Relaxed structures: amorphous Hf51Ti32Al17 oxide

A learned potential made each cell by melting and quenching, and DFT then relaxed it at 0 K.

A cell of the glass, with its volume free (Al6Hf17O65Ti11), relaxed in r2SCAN+rVV10:
99
Lattice="10.4982 0 0 0 10.4982 0 0 0 10.4982" pbc="T T T"
Ti 9.491 3.526 0.106
O 9.712 1.76 0.23
O 3.065 5.475 0.19
O 0.666 4.275 0.51
O 2.937 2.481 0.579
O 8.834 6.371 0.639
Hf 6.417 3.057 1.001
Hf 2.441 7.263 1.039
O 5.162 10.215 1.027
Ti 8.926 0.139 1.244
O 5.605 4.806 1.198
O 8.321 8.898 1.194
Hf 3.302 0.539 1.323
O 6.041 7.362 1.397
O 2.155 9.428 1.434
O 7.438 1.143 1.557
O 8.322 3.76 1.646
O 0.378 7.778 1.738
Ti 7.811 7.184 1.844
Hf 1.941 3.541 1.963
O 10.259 0.094 2.535
O 5.249 2.233 2.467
O 1.539 5.628 2.593
Al 0.87 9.224 2.644
O 3.707 7.023 2.71
O 2.034 1.507 2.769
Hf 5.966 0.308 2.916
O 0.151 3.101 2.891
Al 5.449 6.865 3.066
O 3.375 3.969 3.294
O 7.112 6.147 3.258
O 3.977 10.452 3.26
O 8.895 7.786 3.394
Ti 8.833 3.523 3.474
Al 0.305 1.461 3.601
Hf 0.067 6.657 3.585
O 7.648 10.185 3.77
O 7.081 3.59 4.108
O 1.13 8.303 4.089
Hf 2.969 5.766 4.154
O 5.84 8.286 4.17
O 9.239 5.071 4.314
O 5.079 5.503 4.367
Al 2.916 0.561 4.518
O 9.182 1.88 4.461
Hf 4.939 3.173 4.455
O 1.134 0.461 4.836
O 5.986 1.357 4.784
Ti 8.008 8.609 4.819
O 3.299 2.133 5.184
Hf 7.114 5.38 5.159
O 1.177 6.041 5.166
O 9.375 9.622 5.469
Hf 7.793 0.84 5.667
O 3.448 7.154 5.777
O 3.172 4.45 5.938
O 8.116 7.073 5.888
O 3.6 10.053 5.868
Hf 5.03 8.632 6.021
O 6.865 9.549 6.237
O 0.58 3.346 6.345
O 5.719 4.075 6.288
Ti 0.364 10.261 6.452
Ti 2.245 2.83 6.707
O 5.811 6.743 6.72
Ti 1.634 7.044 6.715
Ti 4.275 5.568 6.922
O 8.167 4.742 6.976
O 1.127 8.76 7.134
Al 9.921 4.434 7.156
O 9.497 0.706 7.299
O 1.746 0.964 7.275
O 7.283 1.885 7.362
O 0.397 5.881 7.532
Ti 3.453 0.279 7.723
O 4.152 1.922 7.651
O 2.79 6.29 7.97
Hf 7.55 6.751 7.971
O 4.646 9.294 8.009
Hf 6.423 3.576 8.211
O 2.383 3.442 8.54
O 4.735 4.904 8.541
O 9.085 7.73 8.538
O 10.054 4.01 8.87
Hf 8.417 1.006 8.971
O 6.993 5.288 9.244
Hf 1.443 5.16 9.265
O 6.281 7.708 9.289
Al 3.618 2.396 9.419
O 6.867 10.373 9.403
O 3.421 0.496 9.638
O 7.78 2.86 9.713
O 5.327 2.729 9.805
Ti 5.413 9.281 9.77
O 1.081 7.079 9.942
O 9.611 10.038 10.015
Hf 5.147 6.114 10.275
Hf 9.813 8.006 10.306
O 3.994 7.903 10.417

A cell of the glass, with its volume free (Al6Hf17O65Ti11), relaxed in r2SCAN+rVV10:
99
Lattice="10.4675 0 0 0 10.4675 0 0 0 10.4675" pbc="T T T"
O 2.26 1.745 0.065
Ti 3.895 2.466 0.116
O 6.085 9.266 0.138
O 0.12 5.866 0.326
Al 7.365 3.124 0.393
Ti 1.969 6.088 0.542
O 1.72 4.232 0.571
Hf 9.476 1.043 0.693
O 8.591 7.533 0.694
O 8.497 4.434 0.825
Al 7.634 8.903 0.893
Hf 4.208 9.348 0.944
O 7.387 1.487 1.175
O 10.408 2.698 1.357
Hf 5.248 5.732 1.351
Al 0.944 8.928 1.474
O 6.195 3.894 1.574
O 2.415 9.853 1.85
O 3.284 5.653 1.947
O 3.865 2.62 1.981
O 1.48 7.349 2.027
O 10.014 9.938 2.003
Hf 1.821 2.941 2.165
O 4.645 7.717 2.175
Ti 8.045 4.971 2.564
O 7.378 9.255 2.593
O 6.751 6.235 2.691
O 4.879 10.212 2.784
Al 2.951 7.098 3.003
Hf 5.712 2.678 3.233
O 9.549 5.694 3.191
O 1.52 1.308 3.351
O 7.77 3.325 3.448
Hf 3.075 0.015 3.786
O 1.403 3.797 3.875
Hf 5.692 8.593 3.866
Hf 8.95 9.794 3.865
O 5.192 4.248 4.143
O 3.212 8.49 4.129
O 2.124 6.311 4.434
O 4.101 1.767 4.499
O 9.323 1.165 4.555
Hf 0.359 5.404 4.633
O 10.404 8.797 4.73
O 4.886 6.881 4.785
O 6.624 1.713 4.953
O 7.492 8.798 4.955
Al 8.201 2.664 5.105
Hf 0.825 2.014 5.157
O 9.872 3.578 5.264
O 4.889 9.888 5.507
O 2.074 0.096 5.562
Al 3.268 7.011 5.574
O 7.49 4.403 5.837
Hf 5.652 5.203 5.855
Ti 5.071 1.551 5.999
O 9.133 6.426 5.979
Ti 8.154 7.856 6.466
Hf 0.638 9.371 6.516
O 1.983 2.789 6.614
O 6.529 7.036 6.583
O 0.643 5.235 6.677
O 3.642 5.56 6.654
O 2.541 8.133 6.743
O 5.166 3.249 6.78
O 0.282 0.955 6.991
O 8.523 2.471 6.997
Ti 3.848 9.621 7.049
O 9.054 9.589 6.967
Hf 9.128 4.484 7.053
O 4.009 0.912 7.472
Hf 2.181 4.575 7.672
O 0.31 7.89 7.946
Hf 8.915 0.86 8.098
O 6.006 5.318 8.115
O 4.809 8.531 8.134
O 6.843 0.564 8.219
O 2.171 9.924 8.321
Hf 1.766 1.567 8.442
Ti 6.116 7.23 8.542
O 7.882 7.78 8.465
Ti 5.158 3.839 8.62
O 3.338 3.082 8.727
O 0.626 3.418 8.753
O 9.153 5.235 8.891
Ti 1.985 8.113 8.889
O 2.103 6.13 9.063
O 0.073 0.768 9.475
Hf 9.557 7.159 9.547
O 8.708 2.476 9.749
O 6.055 2.634 9.673
Ti 6.492 0.58 9.947
O 8.304 10.141 10.14
Ti 10.229 4.064 10.324
O 4.448 4.496 10.266
O 5.917 6.714 10.251
O 0.664 8.442 10.26
O 3.134 7.945 10.397
O 4.61 0.715 10.451
